Relaxed structures from a DFT study of Cu on Ge's site at the 30° Shockley partial in Ge (Fd-3m)

They can include metastable forms and reference structures, such as a clean host or a free molecule. Learned potentials proposed many of the starting structures, and made any amorphous part.

The defect in the perfect supercell (CuGe575, charge +1), relaxed in r2SCAN:
576
Lattice="20.8635 -19.6703 0 20.8635 19.6703 0 0 0 16.0607" pbc="T T T"
Ge 23.18 -16.397 0.001
Ge 23.178 -13.938 0.003
Ge 18.545 -13.116 0
Ge 25.498 -13.119 0.005
Ge 18.545 -10.656 0.001
Ge 25.495 -10.661 0.009
Ge 13.909 -9.838 -0.001
Ge 20.864 -9.836 0.003
Ge 27.814 -9.841 0.01
Ge 13.91 -7.377 0
Ge 20.864 -7.377 0.004
Ge 27.801 -7.384 0.024
Ge 16.227 -6.557 0.001
Ge 23.184 -6.558 0.006
Ge 30.122 -6.583 0.007
Ge 9.273 -4.099 0
Ge 16.228 -4.097 0.002
Ge 23.185 -4.1 0.004
Ge 30.148 -4.119 0.006
Ge 11.591 -3.279 0
Ge 18.546 -3.277 0.002
Ge 25.504 -3.283 0.003
Ge 4.634 -0.822 -0.001
Ge 11.591 -0.819 0.002
Ge 18.546 -0.817 0.002
Ge 25.502 -0.824 0.001
Ge 6.953 -0.003 0.001
Ge 13.908 0.001 0.002
Ge 20.864 0.001 0.001
Ge 6.953 2.456 0.003
Ge 13.908 2.463 0.003
Ge 20.863 2.46 0
Ge 9.271 3.274 0.005
Ge 16.225 3.285 0
Ge 23.182 3.278 -0.002
Ge 9.271 5.734 0.007
Ge 16.222 5.747 -0.001
Ge 11.587 6.553 0.009
Ge 11.591 9.014 0.005
Ge 13.899 9.864 0.012
Ge 19.703 -16.395 2.006
Ge 19.703 -13.936 2.008
Ge 26.658 -13.937 2.013
Ge 15.068 -13.117 2.005
Ge 22.021 -13.116 2.01
Ge 15.068 -10.656 2.006
Ge 22.02 -10.658 2.012
Ge 28.978 -10.657 2.017
Ge 10.432 -9.838 2.005
Ge 17.387 -9.836 2.009
Ge 24.338 -9.838 2.015
Ge 10.434 -7.378 2.005
Ge 17.387 -7.376 2.01
Ge 24.332 -7.38 2.02
Ge 31.287 -7.37 2.027
Ge 12.751 -6.558 2.007
Ge 19.705 -6.556 2.011
Ge 26.647 -6.561 2.026
Ge 33.62 -6.583 2.006
Ge 5.794 -4.101 2.005
Ge 12.751 -4.098 2.008
Ge 19.706 -4.097 2.011
Ge 26.662 -4.103 2.013
Ge 33.602 -4.119 1.992
Ge 8.113 -3.281 2.006
Ge 15.068 -3.278 2.009
Ge 22.024 -3.279 2.01
Ge 28.982 -3.288 2.005
Ge 35.92 -3.293 1.989
Ge 1.155 -0.823 2.004
Ge 8.112 -0.822 2.009
Ge 15.068 -0.817 2.01
Ge 22.024 -0.82 2.009
Ge 28.979 -0.829 2.006
Ge 35.929 -0.831 1.999
Ge 3.474 -0.004 2.006
Ge 10.431 -0.002 2.01
Ge 17.386 0.003 2.008
Ge 24.342 -0.002 2.007
Ge 31.299 -0.019 1.995
Ge 38.245 -0.006 2.001
Ge 31.299 2.447 1.999
Ge 3.475 2.455 2.009
Ge 10.431 2.457 2.013
Ge 17.386 2.463 2.008
Ge 24.341 2.456 2.007
Ge 38.248 2.454 2.004
Ge 5.793 3.275 2.011
Ge 12.748 3.276 2.012
Ge 19.704 3.281 2.007
Ge 26.66 3.274 2.005
Ge 33.614 3.27 2.002
Ge 12.748 5.736 2.015
Ge 19.702 5.74 2.004
Ge 26.659 5.733 2.005
Ge 33.614 5.733 2.003
Ge 8.111 6.554 2.014
Ge 15.064 6.556 2.01
Ge 22.021 6.558 2.004
Ge 28.977 6.551 2.003
Ge 15.06 9.016 2.013
Ge 22.02 9.016 2.001
Ge 28.978 9.012 2.003
Ge 10.431 9.838 2.013
Ge 17.375 9.839 2
Ge 24.338 9.834 2.002
Ge 17.355 12.296 1.978
Ge 24.338 12.292 2
Ge 19.684 13.113 1.989
Ge 26.657 13.111 2.003
Ge 19.695 15.569 1.997
Ge 22.017 16.389 2.001
Ge 20.862 -17.214 4.013
Ge 23.18 -16.394 4.016
Ge 16.227 -13.935 4.013
Ge 23.181 -13.936 4.018
Ge 18.545 -13.115 4.015
Ge 25.499 -13.116 4.02
Ge 11.592 -10.657 4.012
Ge 18.545 -10.656 4.017
Ge 25.5 -10.658 4.022
Ge 13.91 -9.836 4.014
Ge 20.863 -9.836 4.019
Ge 27.817 -9.838 4.024
Ge 13.911 -7.376 4.016
Ge 20.861 -7.377 4.022
Ge 27.814 -7.379 4.03
Ge 9.274 -6.559 4.011
Ge 16.229 -6.556 4.017
Ge 23.177 -6.557 4.026
Ge 30.131 -6.563 4.034
Ge 9.273 -4.1 4.014
Ge 16.228 -4.096 4.018
Ge 23.183 -4.1 4.02
Ge 30.137 -4.103 4.018
Ge 37.083 -4.1 4.001
Ge 4.634 -3.281 4.011
Ge 11.591 -3.28 4.015
Ge 18.546 -3.276 4.018
Ge 25.502 -3.281 4.019
Ge 32.456 -3.286 4.002
Ge 4.634 -0.822 4.014
Ge 11.591 -0.82 4.018
Ge 18.546 -0.816 4.017
Ge 25.502 -0.823 4.017
Ge 32.454 -0.827 4.008
Ge 39.406 -0.823 4.009
Ge 6.953 -0.002 4.016
Ge 13.908 0 4.017
Ge 20.865 0.001 4.016
Ge 27.82 -0.005 4.014
Ge 34.772 -0.006 4.006
Ge 6.954 2.456 4.018
Ge 13.909 2.459 4.02
Ge 20.863 2.459 4.015
Ge 27.819 2.454 4.013
Ge 34.773 2.454 4.01
Ge 9.271 3.277 4.02
Ge 16.226 3.278 4.016
Ge 23.182 3.278 4.014
Ge 30.138 3.269 4.008
Ge 37.09 3.275 4.011
Ge 9.272 5.736 4.021
Ge 16.227 5.738 4.019
Ge 23.181 5.736 4.012
Ge 30.138 5.731 4.009
Ge 11.589 6.557 4.022
Ge 18.543 6.559 4.012
Ge 25.5 6.554 4.012
Ge 32.455 6.553 4.011
Ge 11.587 9.017 4.022
Ge 18.541 9.019 4.01
Ge 25.499 9.013 4.01
Ge 13.907 9.833 4.021
Ge 20.86 9.836 4.008
Ge 27.818 9.831 4.011
Ge 13.902 12.29 4.023
Ge 20.854 12.293 4.001
Ge 27.82 12.29 4.01
Ge 16.218 13.111 3.998
Ge 23.176 13.113 4.004
Ge 23.178 15.57 4.009
Ge 18.539 16.388 4.006
Ge 20.861 19.668 4.012
Ge 19.704 -16.393 6.021
Ge 19.705 -13.934 6.022
Ge 26.66 -13.934 6.027
Ge 15.069 -13.114 6.02
Ge 22.023 -13.115 6.025
Ge 15.069 -10.655 6.022
Ge 22.024 -10.656 6.026
Ge 28.979 -10.654 6.032
Ge 10.432 -9.838 6.02
Ge 17.387 -9.834 6.024
Ge 24.342 -9.837 6.029
Ge 10.432 -7.378 6.021
Ge 17.387 -7.375 6.027
Ge 24.342 -7.379 6.033
Ge 31.295 -7.375 6.042
Ge 12.75 -6.558 6.022
Ge 19.705 -6.554 6.029
Ge 26.66 -6.559 6.037
Ge 33.613 -6.558 6.019
Ge 5.795 -4.101 6.019
Ge 12.75 -4.098 6.024
Ge 19.706 -4.096 6.027
Ge 26.662 -4.101 6.029
Ge 33.611 -4.101 6.013
Ge 8.113 -3.28 6.021
Ge 15.067 -3.277 6.025
Ge 22.025 -3.277 6.027
Ge 28.98 -3.283 6.026
Ge 35.93 -3.283 6.013
Ge 1.159 -0.82 6.019
Ge 8.113 -0.821 6.023
Ge 15.068 -0.817 6.026
Ge 22.024 -0.82 6.025
Ge 28.979 -0.824 6.023
Ge 35.931 -0.824 6.015
Ge 3.477 -0.001 6.021
Ge 10.431 -0.001 6.024
Ge 17.386 0.002 6.025
Ge 24.343 -0.002 6.024
Ge 31.296 -0.004 6.015
Ge 38.248 -0.003 6.017
Ge 3.478 2.457 6.023
Ge 10.431 2.458 6.027
Ge 17.386 2.462 6.026
Ge 24.341 2.456 6.022
Ge 31.297 2.455 6.018
Ge 38.25 2.456 6.018
Ge 5.795 3.277 6.025
Ge 12.749 3.28 6.027
Ge 19.704 3.28 6.022
Ge 26.66 3.275 6.021
Ge 33.614 3.275 6.017
Ge 12.748 5.739 6.03
Ge 19.703 5.739 6.021
Ge 26.659 5.733 6.02
Ge 33.615 5.735 6.019
Ge 8.114 6.557 6.029
Ge 15.067 6.556 6.026
Ge 22.022 6.557 6.019
Ge 28.978 6.551 6.018
Ge 15.067 9.014 6.029
Ge 22.021 9.015 6.017
Ge 28.978 9.011 6.019
Ge 10.434 9.836 6.033
Ge 17.383 9.838 6.017
Ge 24.34 9.834 6.017
Ge 17.388 12.296 6.007
Ge 24.341 12.291 6.012
Ge 19.705 13.115 6.01
Ge 26.659 13.111 6.015
Ge 19.702 15.573 6.013
Ge 22.021 16.392 6.017
Ge 20.865 -17.212 8.028
Ge 23.183 -16.392 8.03
Ge 16.229 -13.933 8.027
Ge 23.184 -13.934 8.032
Ge 18.547 -13.113 8.03
Ge 25.502 -13.114 8.035
Ge 11.591 -10.656 8.029
Ge 18.547 -10.654 8.032
Ge 25.505 -10.655 8.036
Ge 13.909 -9.836 8.029
Ge 20.866 -9.835 8.033
Ge 27.823 -9.836 8.041
Ge 13.909 -7.376 8.032
Ge 20.868 -7.377 8.038
Ge 27.827 -7.377 8.046
Ge 9.271 -6.559 8.028
Ge 16.226 -6.555 8.033
Ge 23.189 -6.556 8.04
Ge 9.272 -4.099 8.03
Ge 16.227 -4.096 8.033
Ge 23.185 -4.099 8.036
Ge 30.142 -4.101 8.036
Ge 37.09 -4.098 8.022
Ge 4.637 -3.279 8.026
Ge 11.59 -3.279 8.031
Ge 18.545 -3.276 8.034
Ge 25.504 -3.281 8.036
Ge 32.459 -3.279 8.022
Ge 4.638 -0.82 8.028
Ge 11.59 -0.819 8.033
Ge 18.546 -0.817 8.034
Ge 25.502 -0.823 8.033
Ge 32.456 -0.821 8.023
Ge 39.41 -0.821 8.024
Ge 0 0 8.026
Ge 6.955 0 8.03
Ge 13.907 0.002 8.034
Ge 20.864 0.002 8.032
Ge 27.821 -0.005 8.031
Ge 34.774 -0.002 8.023
Ge 6.956 2.459 8.033
Ge 13.908 2.463 8.036
Ge 20.863 2.46 8.031
Ge 27.819 2.454 8.03
Ge 34.775 2.457 8.024
Ge 9.273 3.28 8.034
Ge 16.225 3.283 8.034
Ge 23.182 3.278 8.03
Ge 30.137 3.273 8.026
Ge 37.092 3.278 8.025
Ge 9.275 5.739 8.037
Ge 16.226 5.744 8.037
Ge 23.181 5.736 8.028
Ge 30.137 5.734 8.028
Ge 11.592 6.563 8.038
Ge 18.544 6.56 8.028
Ge 25.499 6.555 8.027
Ge 32.455 6.554 8.026
Ge 11.592 9.023 8.044
Ge 18.544 9.017 8.027
Ge 25.499 9.013 8.027
Ge 13.911 9.841 8.035
Ge 20.862 9.837 8.024
Ge 27.817 9.831 8.026
Ge 13.912 12.299 8.016
Ge 20.874 12.294 8.015
Ge 27.816 12.29 8.026
Ge 16.23 13.112 8.013
Ge 23.188 13.114 8.019
Ge 23.183 15.572 8.023
Ge 18.544 16.391 8.022
Ge 30.147 -6.56 8.056
Ge 19.706 -16.391 10.035
Ge 19.707 -13.932 10.037
Ge 26.663 -13.932 10.042
Ge 15.069 -13.115 10.035
Ge 22.026 -13.113 10.039
Ge 15.069 -10.655 10.037
Ge 22.025 -10.655 10.042
Ge 28.987 -10.65 10.049
Ge 17.387 -9.835 10.038
Ge 24.347 -9.835 10.044
Ge 10.431 -7.378 10.037
Ge 17.387 -7.376 10.04
Ge 12.748 -6.558 10.038
Ge 19.706 -6.556 10.042
Ge 33.655 -6.57 10.037
Ge 5.795 -4.1 10.035
Ge 12.749 -4.098 10.039
Ge 19.706 -4.096 10.041
Ge 26.667 -4.102 10.046
Ge 33.61 -4.107 10.029
Ge 8.113 -3.28 10.037
Ge 15.067 -3.277 10.04
Ge 22.025 -3.278 10.042
Ge 28.988 -3.287 10.047
Ge 35.931 -3.284 10.032
Ge 1.161 -0.819 10.033
Ge 8.114 -0.82 10.039
Ge 15.068 -0.817 10.041
Ge 22.024 -0.82 10.04
Ge 28.982 -0.827 10.04
Ge 35.934 -0.824 10.029
Ge 3.479 0.001 10.036
Ge 10.432 0.001 10.04
Ge 17.385 0.003 10.041
Ge 24.343 -0.002 10.04
Ge 31.298 -0.007 10.032
Ge 38.25 0 10.031
Ge 3.479 2.459 10.038
Ge 10.433 2.462 10.042
Ge 17.386 2.464 10.042
Ge 24.341 2.457 10.038
Ge 31.298 2.455 10.035
Ge 38.252 2.459 10.032
Ge 5.797 3.279 10.04
Ge 12.749 3.285 10.044
Ge 19.704 3.282 10.038
Ge 26.66 3.275 10.037
Ge 33.614 3.275 10.031
Ge 12.75 5.749 10.048
Ge 19.703 5.741 10.039
Ge 26.658 5.734 10.036
Ge 33.614 5.736 10.034
Ge 8.117 6.561 10.045
Ge 15.065 6.572 10.044
Ge 22.021 6.558 10.035
Ge 28.977 6.552 10.035
Ge 22.02 9.017 10.035
Ge 28.977 9.012 10.036
Ge 17.382 9.842 10.031
Ge 24.338 9.835 10.033
Ge 31.294 9.832 10.035
Ge 17.406 12.3 10.014
Ge 24.339 12.293 10.033
Ge 19.717 13.115 10.018
Ge 26.657 13.111 10.034
Ge 19.709 15.573 10.028
Ge 22.025 16.394 10.03
Ge 24.352 -7.379 10.051
Ge 31.322 -7.363 10.069
Ge 26.678 -6.559 10.057
Ge 15.06 9.039 10.055
Ge 10.441 9.846 10.055
Ge 20.865 -17.21 12.043
Ge 23.185 -16.391 12.045
Ge 16.228 -13.933 12.043
Ge 23.184 -13.932 12.047
Ge 18.547 -13.114 12.044
Ge 25.504 -13.113 12.05
Ge 11.591 -10.657 12.044
Ge 18.546 -10.654 12.046
Ge 13.909 -9.837 12.044
Ge 20.866 -9.835 12.048
Ge 13.909 -7.377 12.046
Ge 20.865 -7.377 12.05
Ge 9.271 -6.559 12.044
Ge 16.227 -6.557 12.047
Ge 9.272 -4.099 12.045
Ge 16.227 -4.096 12.048
Ge 23.186 -4.099 12.05
Ge 37.097 -4.107 12.037
Ge 4.636 -3.28 12.043
Ge 11.59 -3.279 12.046
Ge 18.545 -3.277 12.048
Ge 4.637 -0.82 12.044
Ge 11.591 -0.818 12.048
Ge 18.546 -0.817 12.048
Ge 25.503 -0.824 12.047
Ge 32.461 -0.824 12.039
Ge 39.412 -0.819 12.038
Ge 0.003 0.001 12.04
Ge 6.956 0 12.046
Ge 13.908 0.002 12.049
Ge 20.864 0.001 12.047
Ge 27.822 -0.007 12.047
Ge 34.775 -0.003 12.037
Ge 6.957 2.461 12.048
Ge 13.909 2.464 12.05
Ge 20.863 2.46 12.046
Ge 27.819 2.452 12.044
Ge 34.775 2.46 12.039
Ge 9.275 3.283 12.05
Ge 16.224 3.286 12.049
Ge 23.181 3.278 12.044
Ge 30.137 3.27 12.042
Ge 37.093 3.277 12.04
Ge 23.18 5.737 12.044
Ge 30.137 5.732 12.043
Ge 18.542 6.564 12.044
Ge 25.499 6.555 12.043
Ge 32.454 6.552 12.042
Ge 18.538 9.024 12.044
Ge 25.498 9.014 12.042
Ge 20.857 9.838 12.04
Ge 27.816 9.832 12.042
Ge 20.857 12.297 12.038
Ge 27.817 12.292 12.043
Ge 16.214 13.1 11.997
Ge 23.177 13.113 12.041
Ge 23.18 15.572 12.04
Ge 18.547 16.393 12.033
Ge 25.504 -10.654 12.053
Ge 27.828 -9.834 12.057
Ge 27.851 -7.377 12.07
Ge 23.186 -6.557 12.052
Ge 30.198 -6.574 12.111
Ge 30.158 -4.112 12.053
Ge 25.506 -3.283 12.051
Ge 32.479 -3.293 12.055
Ge 9.278 5.746 12.053
Ge 16.223 5.749 12.05
Ge 11.594 6.577 12.056
Ge 11.603 9.048 12.07
Ge 13.906 9.917 12.052
Ge 13.866 12.408 12.128
Cu 33.62 -6.578 14.034
Ge 33.628 -4.235 14.014
Ge 35.905 -3.296 14.03
Ge 1.157 -0.821 14.049
Ge 35.931 -0.826 14.041
Ge 31.3 -0.017 14.048
Ge 38.25 -0.006 14.045
Ge 31.298 2.45 14.05
Ge 38.249 2.457 14.048
Ge 33.614 3.27 14.048
Ge 33.614 5.734 14.05
Ge 28.976 6.551 14.05
Ge 22.019 9.018 14.049
Ge 28.977 9.012 14.05
Ge 17.371 9.848 14.048
Ge 24.337 9.835 14.049
Ge 17.354 12.309 14.033
Ge 24.338 12.293 14.048
Ge 19.684 13.113 14.043
Ge 26.657 13.111 14.05
Ge 19.698 15.571 14.044
Ge 22.019 16.39 14.047
Ge 19.705 -16.394 14.051
Ge 19.704 -13.934 14.053
Ge 26.658 -13.935 14.058
Ge 15.069 -13.117 14.05
Ge 22.024 -13.116 14.055
Ge 15.068 -10.656 14.052
Ge 22.022 -10.656 14.057
Ge 28.978 -10.655 14.067
Ge 17.387 -9.836 14.054
Ge 24.344 -9.837 14.059
Ge 31.292 -9.803 14.073
Ge 10.432 -7.378 14.052
Ge 17.387 -7.376 14.055
Ge 24.345 -7.379 14.059
Ge 31.417 -7.339 14.14
Ge 12.749 -6.558 14.053
Ge 19.705 -6.556 14.056
Ge 26.669 -6.562 14.064
Ge 5.795 -4.1 14.051
Ge 12.75 -4.097 14.054
Ge 19.706 -4.097 14.056
Ge 26.668 -4.102 14.059
Ge 8.113 -3.28 14.053
Ge 15.067 -3.278 14.055
Ge 22.024 -3.279 14.056
Ge 28.992 -3.294 14.057
Ge 8.113 -0.82 14.054
Ge 15.068 -0.817 14.056
Ge 22.024 -0.82 14.055
Ge 28.981 -0.833 14.053
Ge 3.477 -0.003 14.052
Ge 10.431 0 14.055
Ge 17.385 0.003 14.055
Ge 24.343 -0.003 14.054
Ge 3.476 2.457 14.053
Ge 10.432 2.461 14.057
Ge 17.386 2.464 14.055
Ge 24.341 2.456 14.053
Ge 5.796 3.275 14.056
Ge 12.749 3.282 14.057
Ge 19.704 3.282 14.053
Ge 26.659 3.275 14.051
Ge 12.749 5.746 14.059
Ge 19.702 5.741 14.052
Ge 26.658 5.734 14.051
Ge 8.115 6.554 14.061
Ge 15.061 6.577 14.055
Ge 22.02 6.559 14.05
Ge 15.045 9.046 14.054
Ge 31.294 9.832 14.05
Ge 37.073 -4.113 16.037
Ge 32.48 -3.33 16.009
Ge 32.46 -0.85 16.047
Ge 34.771 -0.016 16.05
Ge 13.778 12.325 15.985
Ge 20.853 12.295 16.049
Ge 16.145 13.097 16.028
Ge 18.532 16.384 16.049
Ge 20.86 -17.216 16.059
Ge 16.227 -13.936 16.058
Ge 11.592 -10.657 16.058
Ge 9.272 -6.559 16.059
Ge 4.634 -3.281 16.058
Ge 39.403 -0.826 16.054
Ge 27.821 -0.008 16.058
Ge 27.819 2.452 16.059
Ge 34.772 2.451 16.055
Ge 30.137 3.269 16.056
Ge 37.09 3.272 16.056
Ge 23.18 5.737 16.058
Ge 30.137 5.731 16.057
Ge 18.541 6.563 16.059
Ge 25.499 6.555 16.058
Ge 32.454 6.551 16.057
Ge 18.536 9.022 16.052
Ge 25.498 9.014 16.057
Ge 20.856 9.837 16.055
Ge 27.817 9.832 16.057
Ge 27.818 12.291 16.057
Ge 23.175 13.113 16.053
Ge 23.177 15.57 16.055
Ge 20.86 19.665 16.057
